Relaxed structures: Fd-3m ScNi2(100) on Fm-3m Cs2PbCl6(100)

5 cells of ScNi2(100) on 2 of Cs2PbCl6(100), with [031] along [001]; the film is strained by −4.0% and −4.0% in the plane and +4.3% along its normal. The learned potential PET-MAD placed the film on the substrate, for up to three pairs of terminations. DFT then relaxed up to 6 Å on each side of the interface, with the rest of the substrate held and the rest of the film rigid, and the same atoms of each slab alone.

The interface (48 Cl, 16 Cs, 70 Ni, 8 Pb and 35 Sc atoms), relaxed in r2SCAN+rVV10:
177
Lattice="7.3373 7.3373 0 -7.3373 7.3373 0 0 0 48" pbc="T T F"
Cl -3.671 10.999 6.693
Cl 3.666 10.999 6.693
Cs -3.676 7.33 6.997
Cs 3.661 7.33 6.997
Cl -5.453 5.463 9.271
Cl -1.883 5.464 9.268
Cl 1.885 5.463 9.271
Cl 5.454 5.464 9.268
Cl -5.452 9.199 9.273
Cl -1.885 9.195 9.271
Cl 1.885 9.199 9.273
Cl 5.452 9.195 9.271
Pb -3.667 11 9.256
Pb 3.671 11 9.256
Cl -3.664 3.666 11.797
Cl -3.664 11.004 11.797
Cs 0.005 3.665 11.865
Cs -3.665 7.333 11.931
Cs 3.672 7.333 11.931
Cs 0.005 11.002 11.865
Cl -0.002 7.334 11.967
Cl 7.335 7.334 11.967
Pb 0 0 14.51
Cl -1.799 1.799 14.51
Cl 1.799 1.799 14.51
Cl -5.538 5.538 14.51
Cl -1.799 5.538 14.51
Cl 1.799 5.538 14.51
Cl 5.538 5.538 14.51
Pb 0 7.337 14.51
Cl -1.799 9.136 14.51
Cl 1.799 9.136 14.51
Cl 0 0 17.055
Cs 0 3.669 17.105
Cs -3.669 7.337 17.105
Cl 0 7.337 17.055
Cs 3.669 7.337 17.105
Cs 0 11.006 17.105
Cl -3.669 3.669 17.154
Cl 3.669 3.669 17.154
Cl -1.87 1.87 19.699
Cl 1.87 1.87 19.699
Pb -3.669 3.669 19.699
Pb 3.669 3.669 19.699
Cl -5.468 5.468 19.699
Cl -1.87 5.468 19.699
Cl 1.87 5.468 19.699
Cl 5.468 5.468 19.699
Cl -1.87 9.207 19.699
Cl 1.87 9.207 19.699
Cl 0.028 0.032 22.105
Cl 3.664 3.669 22.244
Cl 3.673 11 22.239
Cs 0.006 3.774 22.297
Cs -3.52 7.336 22.347
Cs 0.009 10.864 22.266
Cl 0.047 7.283 22.415
Cs 3.563 7.32 22.35
Pb -7.319 7.342 24.564
Cl -5.514 5.587 24.869
Cl 5.546 9.078 24.925
Cl -1.955 9.26 24.911
Cl -1.991 5.383 25.013
Cl 5.543 5.619 24.968
Pb 0.03 7.298 25.008
Cl 2.063 9.198 25.003
Cl -5.547 9.068 25.088
Cl 1.973 5.325 25.152
Cs 0.048 10.915 26.784
Cs -0.137 3.697 27.002
Cl -6.806 7.186 28.257
Cl -1.732 7.586 28.27
Ni -0.272 1.19 29.91
Ni -0.908 6.261 29.906
Ni -3.165 7.007 29.931
Ni -5.362 7.772 29.93
Ni 3.453 4.801 29.977
Ni 1.289 5.517 30.024
Ni 4.866 9.265 30.016
Ni 2.696 9.973 29.986
Ni 0.494 10.696 30.032
Ni -1.686 11.425 30.014
Sc 3.077 7.389 30.397
Sc -1.338 8.871 30.414
Sc 0.136 13.254 30.424
Sc -2.8 4.465 30.521
Sc 1.627 2.973 30.565
Ni -0.918 2.608 31.648
Ni -0.269 4.835 31.647
Ni -4.609 6.286 31.634
Ni 5.656 7.761 31.649
Ni -3.917 8.488 31.637
Ni 4.898 5.572 31.655
Ni 0.496 7.019 31.652
Ni 1.252 9.206 31.66
Ni -3.153 10.697 31.681
Ni 1.972 11.419 31.684
Sc 2.344 5.216 32.432
Sc -2.059 6.672 32.411
Sc -6.464 8.099 32.42
Sc 3.813 9.57 32.425
Sc -0.594 11.057 32.443
Ni 0.516 3.368 33.39
Ni -1.699 4.072 33.391
Ni -3.894 4.827 33.39
Ni 4.184 7.027 33.391
Ni 1.971 7.753 33.393
Ni -0.215 8.491 33.398
Ni -2.428 9.209 33.389
Ni -4.625 9.954 33.389
Ni 1.245 12.904 33.391
Ni -0.969 13.623 33.394
Sc -1.319 1.524 34.274
Sc 0.133 5.918 34.273
Sc -4.259 7.388 34.272
Sc 1.614 10.328 34.278
Sc -2.797 11.787 34.279
Ni 1.242 1.883 35.164
Ni -3.163 3.357 35.167
Ni 1.979 4.085 35.167
Ni -2.424 5.557 35.165
Ni 2.713 6.289 35.166
Ni -6.833 7.021 35.165
Ni -1.689 7.757 35.166
Ni 3.442 8.489 35.166
Ni -0.959 9.96 35.167
Ni -0.225 12.156 35.167
Sc -0.592 3.72 36.047
Sc -4.994 5.187 36.047
Sc 5.278 6.655 36.047
Sc 0.876 8.122 36.047
Sc -3.526 9.59 36.047
Ni -0.23 1.154 36.95
Ni 1.238 5.557 36.95
Ni -3.165 7.024 36.95
Ni 2.705 9.959 36.95
Ni -1.697 11.426 36.95
Ni 3.448 4.82 36.95
Ni -0.954 6.288 36.95
Ni -5.357 7.755 36.95
Ni 4.916 9.223 36.95
Ni 0.513 10.69 36.95
Sc 1.611 2.987 37.784
Sc -2.792 4.454 37.784
Sc 3.078 7.389 37.784
Sc -1.324 8.857 37.784
Sc 0.143 13.259 37.784
Ni -0.226 4.82 38.749
Ni -4.628 6.288 38.749
Ni 5.644 7.755 38.749
Ni 1.241 9.223 38.749
Ni -3.161 10.69 38.749
Ni -0.958 2.618 38.75
Ni 4.912 5.553 38.75
Ni 0.51 7.02 38.75
Ni -3.893 8.488 38.75
Ni 1.977 11.423 38.75
Sc 2.347 5.187 39.505
Sc -2.056 6.654 39.505
Sc -6.458 8.122 39.505
Sc 3.814 9.589 39.505
Sc -0.588 11.056 39.505
Ni 0.545 3.346 40.462
Ni -1.724 4.096 40.467
Ni -3.858 4.813 40.462
Ni 4.146 7.031 40.467
Ni 2.012 7.748 40.462
Ni -0.257 8.498 40.467
Ni -2.39 9.215 40.462
Ni -4.659 9.966 40.467
Ni 1.211 12.901 40.467
Ni -0.923 13.618 40.462
Sc -1.321 1.517 41.337
Sc 0.146 5.919 41.337
Sc -4.256 7.387 41.337
Sc 1.614 10.322 41.337
Sc -2.789 11.789 41.337

The strained slab of Fd-3m ScNi2(100) alone (70 Ni and 35 Sc atoms), relaxed in r2SCAN+rVV10:
105
Lattice="7.3373 7.3373 0 -7.3373 7.3373 0 0 0 25.6" pbc="T T F"
Ni -0.211 1.147 7.109
Ni 3.443 4.821 7.108
Ni 1.257 5.549 7.109
Ni -0.96 6.288 7.108
Ni -3.146 7.017 7.109
Ni -5.362 7.755 7.108
Ni 4.91 9.223 7.108
Ni 2.724 9.952 7.109
Ni 0.508 10.691 7.108
Ni -1.678 11.419 7.109
Sc 1.615 2.984 7.593
Sc -2.787 4.452 7.593
Sc 3.083 7.386 7.593
Sc -1.32 8.854 7.593
Sc 0.148 13.256 7.593
Ni -0.955 2.617 8.776
Ni -0.219 4.819 8.776
Ni 4.915 5.552 8.776
Ni -4.621 6.286 8.776
Ni 0.513 7.02 8.776
Ni 5.651 7.753 8.776
Ni -3.89 8.487 8.776
Ni 1.249 9.221 8.776
Ni -3.154 10.688 8.776
Ni 1.98 11.422 8.776
Sc 2.349 5.185 9.551
Sc -2.054 6.653 9.551
Sc -6.456 8.12 9.551
Sc 3.816 9.588 9.551
Sc -0.586 11.055 9.551
Ni 0.508 3.352 10.508
Ni -1.681 4.084 10.509
Ni -3.894 4.819 10.508
Ni 4.188 7.019 10.509
Ni 1.976 7.754 10.508
Ni -0.214 8.487 10.509
Ni -2.427 9.222 10.508
Ni -4.616 9.954 10.509
Ni 1.254 12.889 10.509
Ni -0.959 13.624 10.508
Sc -1.32 1.517 11.403
Sc 0.147 5.919 11.403
Sc -4.255 7.387 11.403
Sc 1.615 10.322 11.403
Sc -2.788 11.789 11.403
Ni 1.248 1.885 12.28
Ni -3.155 3.353 12.28
Ni 1.981 4.084 12.28
Ni -2.421 5.551 12.28
Ni 2.715 6.288 12.28
Ni -6.824 7.019 12.28
Ni -1.687 7.755 12.28
Ni 3.449 8.486 12.28
Ni -0.954 9.954 12.28
Ni -0.22 12.158 12.28
Sc -0.587 3.718 13.164
Sc -4.989 5.185 13.164
Sc 5.283 6.653 13.164
Sc 0.881 8.12 13.164
Sc -3.522 9.588 13.164
Ni -0.225 1.152 14.067
Ni 3.453 4.818 14.067
Ni 1.242 5.554 14.067
Ni -0.949 6.286 14.067
Ni -3.16 7.022 14.067
Ni -5.352 7.753 14.067
Ni 4.921 9.221 14.067
Ni 2.71 9.957 14.067
Ni 0.518 10.688 14.067
Ni -1.692 11.424 14.067
Sc 1.615 2.985 14.901
Sc -2.787 4.452 14.901
Sc 3.083 7.387 14.901
Sc -1.32 8.855 14.901
Sc 0.148 13.257 14.901
Ni -0.953 2.616 15.867
Ni -0.221 4.818 15.866
Ni 4.917 5.551 15.867
Ni -4.624 6.285 15.866
Ni 0.514 7.018 15.867
Ni 5.649 7.753 15.866
Ni -3.888 8.486 15.867
Ni 1.246 9.22 15.866
Ni -3.156 10.688 15.866
Ni 1.982 11.421 15.867
Sc 2.352 5.185 16.622
Sc -2.051 6.652 16.622
Sc -6.453 8.12 16.622
Sc 3.819 9.587 16.622
Sc -0.583 11.054 16.622
Ni 0.549 3.343 17.579
Ni -1.719 4.094 17.584
Ni -3.853 4.811 17.579
Ni 4.151 7.029 17.584
Ni 2.017 7.746 17.579
Ni -0.252 8.496 17.584
Ni -2.385 9.213 17.579
Ni -4.654 9.964 17.584
Ni 1.215 12.899 17.584
Ni -0.918 13.616 17.579
Sc -1.317 1.515 18.454
Sc 0.151 5.917 18.454
Sc -4.252 7.385 18.454
Sc 1.618 10.32 18.454
Sc -2.784 11.787 18.454
